Relaxed structures: P63/mmc C(0001) on P4mm BaTiO3(100)

15 cells of C(0001) on 5 of BaTiO3(100), with [25-70] along [02-1]; the film is strained by +2.6% and −0.2% in the plane and +0.3% along its normal. The learned potential PET-MAD placed the film on the substrate, for up to three pairs of terminations. DFT then relaxed up to 6 Å on each side of the interface, with the rest of the substrate held and the rest of the film rigid, and the same atoms of each slab alone.

The interface (Ba25C120O75Ti25), relaxed in r2SCAN+rVV10:
245
Lattice="-7.9523 4.0379 0 -3.9762 -8.0758 0 0 0 44.8" pbc="T T F"
O -3.88 -6.147 6.626
O -9.894 -4.188 6.648
O -5.917 -4.189 6.648
O -7.856 -2.109 6.626
O -3.88 -2.109 6.626
O -9.893 -0.151 6.648
O -5.917 -0.151 6.648
O -1.941 -0.151 6.648
O -7.856 1.929 6.626
O -3.88 1.929 6.626
Ti -6.04 -5.98 6.759
Ti -10.016 -1.942 6.759
Ti -6.04 -1.942 6.759
Ti -2.064 -1.942 6.759
Ti -6.04 2.096 6.759
O -5.942 -6.109 8.639
Ba -7.971 -4.029 8.559
Ba -3.995 -4.029 8.559
O -9.918 -2.072 8.639
O -5.942 -2.072 8.639
O -1.966 -2.072 8.639
Ba -7.971 0.009 8.559
Ba -3.995 0.009 8.559
Ba -0.019 0.009 8.559
O -5.942 1.966 8.639
O -3.928 -6.114 10.626
Ti -6.033 -5.975 10.644
O -9.921 -4.141 10.629
O -5.945 -4.141 10.629
O -7.904 -2.076 10.626
O -3.928 -2.076 10.626
Ti -10.009 -1.937 10.644
Ti -6.033 -1.937 10.644
Ti -2.057 -1.937 10.644
O -9.921 -0.103 10.629
O -5.945 -0.103 10.629
O -1.969 -0.103 10.629
O -7.904 1.962 10.626
O -3.928 1.962 10.626
Ti -6.033 2.101 10.644
Ba -3.976 -8.063 12.612
O -5.964 -6.101 12.612
Ba -7.952 -4.025 12.612
Ba -3.976 -4.025 12.612
O -9.94 -2.064 12.612
O -5.964 -2.063 12.612
O -1.988 -2.063 12.612
Ba -7.952 0.013 12.612
Ba -3.976 0.013 12.612
O -5.964 1.974 12.612
O -3.976 -6.101 14.6
Ti -5.964 -5.989 14.6
O -9.94 -4.123 14.6
O -5.964 -4.123 14.6
O -7.952 -2.064 14.6
O -3.976 -2.063 14.6
Ti -9.94 -1.951 14.6
Ti -5.964 -1.951 14.6
Ti -1.988 -1.951 14.6
O -9.94 -0.085 14.6
O -5.964 -0.085 14.6
O -1.988 -0.085 14.6
O -7.952 1.974 14.6
O -3.976 1.974 14.6
Ti -5.964 2.087 14.6
Ba -3.976 -8.063 16.588
O -5.964 -6.101 16.588
Ba -7.952 -4.025 16.588
Ba -3.976 -4.025 16.588
O -9.94 -2.064 16.588
O -5.964 -2.063 16.588
O -1.988 -2.063 16.588
Ba -7.952 0.013 16.588
Ba -3.976 0.013 16.588
O -5.964 1.974 16.588
O -3.976 -6.101 18.576
Ti -5.964 -5.989 18.576
O -9.94 -4.123 18.576
O -5.964 -4.123 18.576
O -7.952 -2.064 18.576
O -3.976 -2.063 18.576
Ti -9.94 -1.951 18.576
Ti -5.964 -1.951 18.576
Ti -1.988 -1.951 18.576
O -9.94 -0.085 18.576
O -5.964 -0.085 18.576
O -1.988 -0.085 18.576
O -7.952 1.974 18.576
O -3.976 1.974 18.576
Ti -5.964 2.087 18.576
O -5.963 -6.104 20.533
O -9.939 -2.065 20.533
O -5.963 -2.065 20.534
O -1.987 -2.065 20.533
Ba -7.953 0.008 20.55
O -5.963 1.973 20.533
Ba -3.977 -8.069 20.55
Ba -7.953 -4.031 20.55
Ba -3.976 -4.029 20.55
Ba -3.976 0.007 20.55
O -3.971 -6.098 22.569
Ti -5.967 -6.008 22.612
O -9.938 -4.108 22.582
O -5.961 -4.107 22.581
O -7.949 -2.059 22.572
O -3.972 -2.057 22.575
Ti -9.948 -1.968 22.611
Ti -5.969 -1.967 22.613
Ti -1.993 -1.968 22.617
O -9.941 -0.068 22.583
O -5.963 -0.068 22.582
O -1.983 -0.069 22.584
O -7.948 1.977 22.575
O -3.97 1.978 22.574
Ti -5.971 2.068 22.614
Ba -3.971 -8.06 24.486
O -5.955 -6.106 24.483
Ba -7.952 -4.027 24.472
Ba -3.985 -4.025 24.479
O -9.94 -2.068 24.482
O -5.964 -2.068 24.484
O -1.985 -2.068 24.487
Ba -7.959 0.006 24.478
Ba -3.976 0.018 24.478
O -5.959 1.97 24.485
C -3.86 -6.685 27.785
C -6.689 -6.136 27.782
C -8.102 -5.878 27.785
C -4.303 -5.333 27.774
C -5.714 -5.066 27.777
C -8.547 -4.525 27.777
C -9.96 -4.266 27.775
C -3.328 -4.263 27.785
C -6.161 -3.715 27.788
C -7.575 -3.453 27.789
C -10.4 -2.914 27.784
C -3.773 -2.911 27.795
C -5.185 -2.647 27.794
C -8.017 -2.099 27.784
C -1.391 -2.098 27.792
C -9.43 -1.841 27.785
C -2.801 -1.84 27.792
C -5.632 -1.298 27.786
C -7.041 -1.03 27.785
C -9.867 -0.487 27.788
C -3.241 -0.488 27.796
C -4.657 -0.23 27.801
C -7.485 0.323 27.8
C -0.86 0.322 27.788
C -8.899 0.589 27.801
C -2.273 0.588 27.783
C -5.099 1.124 27.797
C -6.51 1.39 27.793
C -6.956 2.74 27.788
C -8.367 3.007 27.792
C -3.932 -6.579 31.078
C -5.345 -6.317 31.079
C -8.167 -5.773 31.079
C -2.956 -5.512 31.079
C -5.786 -4.965 31.08
C -7.198 -4.701 31.079
C -10.027 -4.16 31.079
C -3.403 -4.161 31.081
C -11.439 -3.892 31.079
C -4.816 -3.892 31.078
C -7.641 -3.35 31.079
C -9.054 -3.089 31.079
C -2.43 -3.089 31.081
C -5.256 -2.54 31.078
C -6.669 -2.28 31.082
C -9.496 -1.738 31.077
C -2.868 -1.734 31.082
C -4.281 -1.472 31.081
C -7.112 -0.928 31.081
C -0.482 -0.927 31.08
C -8.525 -0.665 31.08
C -1.896 -0.662 31.082
C -4.726 -0.123 31.079
C -6.139 0.143 31.081
C -8.969 0.687 31.08
C -2.343 0.689 31.08
C -3.756 0.949 31.079
C -6.58 1.497 31.083
C -7.994 1.757 31.079
C -5.603 2.565 31.079
C -3.899 -6.747 34.42
C -6.727 -6.205 34.42
C -8.14 -5.94 34.42
C -4.341 -5.398 34.42
C -5.755 -5.132 34.42
C -8.582 -4.59 34.42
C -9.996 -4.324 34.42
C -3.369 -4.324 34.42
C -6.197 -3.782 34.42
C -7.61 -3.517 34.42
C -10.438 -2.975 34.42
C -3.811 -2.975 34.42
C -5.225 -2.709 34.42
C -8.052 -2.167 34.42
C -1.425 -2.167 34.42
C -9.466 -1.902 34.42
C -2.839 -1.902 34.42
C -5.667 -1.36 34.42
C -7.08 -1.094 34.42
C -9.908 -0.552 34.42
C -3.281 -0.552 34.42
C -4.694 -0.287 34.42
C -7.522 0.256 34.42
C -0.895 0.256 34.42
C -8.936 0.521 34.42
C -2.309 0.521 34.42
C -5.136 1.063 34.42
C -6.55 1.329 34.42
C -6.992 2.678 34.42
C -8.406 2.944 34.42
C -3.905 -6.818 37.935
C -5.319 -6.553 37.934
C -2.933 -5.745 37.934
C -5.76 -5.203 37.935
C -7.174 -4.937 37.934
C -10.002 -4.395 37.935
C -3.375 -4.395 37.935
C -11.415 -4.13 37.934
C -4.788 -4.13 37.934
C -7.616 -3.588 37.935
C -9.03 -3.322 37.934
C -2.403 -3.322 37.934
C -5.23 -2.78 37.935
C -6.644 -2.515 37.934
C -9.472 -1.973 37.935
C -2.845 -1.973 37.935
C -4.258 -1.707 37.934
C -7.086 -1.165 37.935
C -8.499 -0.9 37.934
C -1.873 -0.899 37.934
C -4.7 -0.357 37.935
C -6.114 -0.092 37.934
C -8.941 0.45 37.935
C -2.314 0.45 37.935
C -3.728 0.716 37.934
C -6.556 1.258 37.935
C -7.969 1.523 37.934
C -4.17 2.065 37.935
C -5.584 2.331 37.934
C -8.411 2.873 37.935

The strained slab of P63/mmc C(0001) alone (C120), relaxed in r2SCAN+rVV10:
120
Lattice="-7.9523 4.0379 0 -3.9762 -8.0758 0 0 0 24" pbc="T T F"
C -3.92 -6.662 7.013
C -6.751 -6.115 7.01
C -8.164 -5.856 7.012
C -4.364 -5.309 7.011
C -5.775 -5.049 7.008
C -8.61 -4.502 7.011
C -10.021 -4.24 7.008
C -3.392 -4.238 7.01
C -6.22 -3.696 7.01
C -7.632 -3.436 7.012
C -10.461 -2.885 7.008
C -3.839 -2.884 7.009
C -5.251 -2.624 7.011
C -8.073 -2.08 7.011
C -1.45 -2.078 7.012
C -9.486 -1.817 7.008
C -2.862 -1.818 7.009
C -5.694 -1.27 7.012
C -7.104 -1.007 7.01
C -9.933 -0.463 7.012
C -3.304 -0.464 7.007
C -4.717 -0.204 7.01
C -7.548 0.346 7.008
C -0.918 0.345 7.013
C -8.959 0.606 7.011
C -2.331 0.606 7.009
C -5.161 1.15 7.012
C -6.573 1.413 7.009
C -7.018 2.767 7.011
C -8.429 3.028 7.011
C -3.909 -6.545 10.373
C -5.322 -6.286 10.373
C -8.152 -5.737 10.376
C -2.934 -5.478 10.375
C -5.762 -4.932 10.371
C -7.174 -4.671 10.376
C -10.009 -4.123 10.373
C -3.375 -4.126 10.374
C -11.421 -3.861 10.374
C -4.787 -3.864 10.37
C -7.617 -3.318 10.374
C -9.031 -3.059 10.375
C -2.408 -3.053 10.376
C -5.23 -2.508 10.374
C -6.644 -2.247 10.37
C -9.473 -1.704 10.376
C -2.847 -1.699 10.375
C -4.258 -1.437 10.377
C -7.092 -0.893 10.374
C -0.464 -0.893 10.371
C -8.504 -0.629 10.374
C -1.875 -0.63 10.375
C -4.702 -0.085 10.371
C -6.114 0.175 10.372
C -8.948 0.724 10.374
C -2.318 0.721 10.373
C -3.73 0.985 10.377
C -6.559 1.531 10.37
C -7.973 1.791 10.37
C -5.587 2.602 10.378
C -3.892 -6.623 13.745
C -6.72 -6.081 13.746
C -8.133 -5.815 13.745
C -4.334 -5.273 13.746
C -5.748 -5.008 13.745
C -8.575 -4.466 13.746
C -9.989 -4.2 13.745
C -3.362 -4.2 13.745
C -6.189 -3.658 13.746
C -7.603 -3.393 13.745
C -10.431 -2.851 13.746
C -3.804 -2.851 13.746
C -5.218 -2.585 13.745
C -8.045 -2.043 13.746
C -1.418 -2.043 13.746
C -9.459 -1.778 13.745
C -2.832 -1.778 13.745
C -5.659 -1.235 13.746
C -7.073 -0.97 13.745
C -9.901 -0.428 13.746
C -3.274 -0.428 13.746
C -4.687 -0.162 13.745
C -7.515 0.38 13.746
C -0.888 0.38 13.746
C -8.929 0.645 13.745
C -2.302 0.645 13.745
C -5.129 1.187 13.746
C -6.543 1.453 13.745
C -6.985 2.802 13.746
C -8.398 3.068 13.745
C -3.898 -6.694 17.261
C -5.311 -6.428 17.26
C -8.139 -5.886 17.261
C -2.926 -5.621 17.26
C -5.753 -5.079 17.261
C -7.167 -4.813 17.26
C -9.994 -4.271 17.261
C -3.368 -4.271 17.261
C -11.408 -4.006 17.26
C -4.781 -4.006 17.26
C -7.609 -3.464 17.261
C -9.022 -3.198 17.26
C -2.395 -3.198 17.26
C -5.223 -2.656 17.261
C -6.637 -2.39 17.26
C -9.464 -1.848 17.261
C -2.837 -1.848 17.261
C -4.251 -1.583 17.26
C -7.079 -1.041 17.261
C -8.492 -0.775 17.26
C -1.865 -0.775 17.26
C -4.693 -0.233 17.261
C -6.106 0.032 17.26
C -8.934 0.574 17.261
C -2.307 0.574 17.261
C -3.721 0.84 17.26
C -6.548 1.382 17.261
C -7.962 1.647 17.26
C -5.576 2.455 17.26
C -8.404 2.997 17.261

The interface (Ba25C120O75Ti25), relaxed in r2SCAN+rVV10:
245
Lattice="-7.9523 4.0379 0 -3.9762 -8.0758 0 0 0 44.8" pbc="T T F"
Ba -3.967 -8.055 6.728
O -5.971 -6.108 6.682
Ba -7.943 -4.018 6.728
Ba -3.967 -4.018 6.728
O -9.947 -2.07 6.682
O -5.971 -2.07 6.682
O -1.995 -2.07 6.682
Ba -7.943 0.02 6.728
Ba -3.966 0.02 6.728
O -5.971 1.968 6.682
O -3.985 -6.096 8.593
Ti -5.949 -6.001 8.575
O -9.943 -4.107 8.585
O -5.966 -4.107 8.585
O -7.961 -2.058 8.593
O -3.985 -2.058 8.593
Ti -9.925 -1.964 8.575
Ti -5.949 -1.964 8.575
Ti -1.972 -1.964 8.575
O -9.943 -0.069 8.585
O -5.966 -0.069 8.585
O -1.99 -0.069 8.585
O -7.961 1.98 8.593
O -3.985 1.98 8.593
Ti -5.949 2.074 8.575
Ba -3.973 -8.062 10.633
O -5.966 -6.103 10.622
Ba -7.949 -4.024 10.633
Ba -3.973 -4.024 10.633
O -9.943 -2.065 10.622
O -5.966 -2.065 10.622
O -1.99 -2.065 10.622
Ba -7.949 0.014 10.633
Ba -3.973 0.014 10.633
O -5.966 1.973 10.622
O -3.976 -6.101 12.593
Ti -5.964 -5.989 12.593
O -9.94 -4.123 12.593
O -5.964 -4.123 12.593
O -7.952 -2.064 12.593
O -3.976 -2.063 12.593
Ti -9.94 -1.951 12.593
Ti -5.964 -1.951 12.593
Ti -1.988 -1.951 12.593
O -9.94 -0.085 12.593
O -5.964 -0.085 12.593
O -1.988 -0.085 12.593
O -7.952 1.974 12.593
O -3.976 1.974 12.593
Ti -5.964 2.087 12.593
Ba -3.976 -8.063 14.581
O -5.964 -6.101 14.581
Ba -7.952 -4.025 14.581
Ba -3.976 -4.025 14.581
O -9.94 -2.064 14.581
O -5.964 -2.063 14.581
O -1.988 -2.063 14.581
Ba -7.952 0.013 14.581
Ba -3.976 0.013 14.581
O -5.964 1.974 14.581
O -3.976 -6.101 16.569
Ti -5.964 -5.989 16.569
O -9.94 -4.123 16.569
O -5.964 -4.123 16.569
O -7.952 -2.064 16.569
O -3.976 -2.063 16.569
Ti -9.94 -1.951 16.569
Ti -5.964 -1.951 16.569
Ti -1.988 -1.951 16.569
O -9.94 -0.085 16.569
O -5.964 -0.085 16.569
O -1.988 -0.085 16.569
O -7.952 1.974 16.569
O -3.976 1.974 16.569
Ti -5.964 2.087 16.569
Ba -3.976 -8.063 18.557
O -5.964 -6.101 18.557
Ba -7.952 -4.025 18.557
Ba -3.976 -4.025 18.557
O -9.94 -2.064 18.557
O -5.964 -2.063 18.557
O -1.988 -2.063 18.557
Ba -7.952 0.013 18.557
Ba -3.976 0.013 18.557
O -5.964 1.974 18.557
O -3.933 -6.111 20.542
Ti -6.027 -5.973 20.528
O -9.924 -4.139 20.542
O -5.947 -4.138 20.54
O -7.909 -2.072 20.543
O -3.931 -2.073 20.544
Ti -10.004 -1.936 20.528
Ti -6.028 -1.935 20.527
Ti -2.051 -1.937 20.528
O -9.923 -0.1 20.541
O -5.947 -0.1 20.542
O -1.97 -0.101 20.544
O -7.908 1.964 20.543
O -3.933 1.965 20.543
Ti -6.028 2.1 20.528
O -5.941 -6.105 22.536
O -9.922 -2.071 22.537
O -5.94 -2.074 22.534
O -1.96 -2.077 22.541
O -5.941 1.966 22.539
Ba -7.97 -4.033 22.613
Ba -3.987 -4.031 22.618
Ba -7.969 0.006 22.626
Ba -3.991 0.008 22.622
Ba -0.018 0.004 22.617
Ti -6.028 -5.97 24.414
Ti -10.018 -1.953 24.415
Ti -6.042 -1.949 24.407
Ti -2.061 -1.939 24.417
Ti -6.03 2.099 24.415
O -3.904 -6.143 24.52
O -9.9 -4.176 24.507
O -5.922 -4.175 24.509
O -7.868 -2.114 24.515
O -3.886 -2.108 24.524
O -9.896 -0.161 24.527
O -5.919 -0.153 24.508
O -1.943 -0.148 24.507
O -7.856 1.93 24.538
O -3.886 1.934 24.525
C -5.724 -5.577 27.55
C -3.867 -7.197 27.56
C -5.278 -6.934 27.562
C -7.138 -5.317 27.561
C -9.965 -4.772 27.568
C -3.339 -4.773 27.569
C -4.746 -4.509 27.56
C -7.581 -3.963 27.557
C -8.989 -3.706 27.557
C -2.365 -3.706 27.591
C -5.193 -3.156 27.578
C -6.606 -2.894 27.567
C -2.807 -2.352 27.592
C -9.43 -2.349 27.552
C -10.845 -2.089 27.553
C -4.219 -2.089 27.597
C -7.049 -1.538 27.586
C -8.459 -1.276 27.578
C -1.834 -1.28 27.587
C -4.661 -0.736 27.602
C -6.072 -0.473 27.601
C -8.904 0.075 27.595
C -2.277 0.075 27.584
C -3.687 0.333 27.59
C -6.522 0.879 27.592
C -7.932 1.143 27.599
C -4.13 1.686 27.576
C -5.544 1.947 27.569
C -8.374 2.497 27.591
C -7.401 3.566 27.574
C -3.865 -7.306 30.899
C -4.305 -5.952 30.899
C -5.718 -5.691 30.899
C -8.544 -5.146 30.898
C -9.956 -4.882 30.9
C -3.332 -4.882 30.899
C -6.159 -4.337 30.898
C -7.571 -4.076 30.9
C -10.406 -3.531 30.898
C -3.775 -3.529 30.902
C -5.187 -3.265 30.9
C -8.019 -2.724 30.899
C -1.387 -2.722 30.903
C -9.431 -2.462 30.899
C -2.8 -2.461 30.902
C -5.635 -1.914 30.901
C -7.047 -1.653 30.902
C -9.873 -1.109 30.901
C -3.248 -1.11 30.904
C -4.66 -0.845 30.903
C -7.487 -0.299 30.903
C -0.863 -0.3 30.9
C -8.9 -0.038 30.901
C -2.275 -0.039 30.9
C -5.102 0.508 30.903
C -6.514 0.771 30.902
C -2.714 1.315 30.899
C -4.127 1.576 30.901
C -6.955 2.125 30.902
C -8.367 2.386 30.901
C -3.828 -7.155 34.222
C -5.242 -6.889 34.223
C -5.684 -5.54 34.222
C -7.098 -5.274 34.223
C -9.925 -4.732 34.222
C -3.298 -4.732 34.222
C -4.712 -4.466 34.223
C -7.539 -3.924 34.222
C -8.953 -3.659 34.223
C -2.326 -3.659 34.223
C -5.154 -3.117 34.222
C -6.567 -2.851 34.223
C -9.395 -2.309 34.222
C -2.768 -2.309 34.222
C -10.809 -2.044 34.223
C -4.182 -2.044 34.223
C -7.009 -1.502 34.222
C -8.423 -1.236 34.223
C -1.796 -1.236 34.223
C -4.624 -0.694 34.222
C -6.037 -0.429 34.223
C -8.865 0.113 34.222
C -2.238 0.114 34.222
C -3.651 0.379 34.223
C -6.479 0.921 34.222
C -7.893 1.187 34.223
C -4.093 1.729 34.222
C -5.507 1.994 34.223
C -8.335 2.536 34.222
C -7.362 3.609 34.223
C -3.823 -7.084 37.737
C -6.65 -6.542 37.737
C -4.265 -5.734 37.737
C -5.678 -5.469 37.737
C -8.506 -4.927 37.737
C -9.919 -4.661 37.737
C -3.293 -4.661 37.737
C -6.12 -4.119 37.737
C -7.534 -3.854 37.737
C -10.361 -3.311 37.737
C -3.735 -3.311 37.737
C -5.148 -3.046 37.737
C -7.976 -2.504 37.737
C -1.349 -2.504 37.737
C -9.389 -2.238 37.737
C -2.762 -2.238 37.737
C -5.59 -1.696 37.737
C -7.004 -1.431 37.737
C -9.831 -0.889 37.737
C -3.204 -0.889 37.737
C -4.618 -0.623 37.737
C -7.446 -0.081 37.737
C -0.819 -0.081 37.737
C -8.859 0.184 37.737
C -2.232 0.184 37.737
C -5.06 0.726 37.737
C -6.474 0.992 37.737
C -4.088 1.8 37.737
C -6.915 2.342 37.737
C -8.329 2.607 37.737
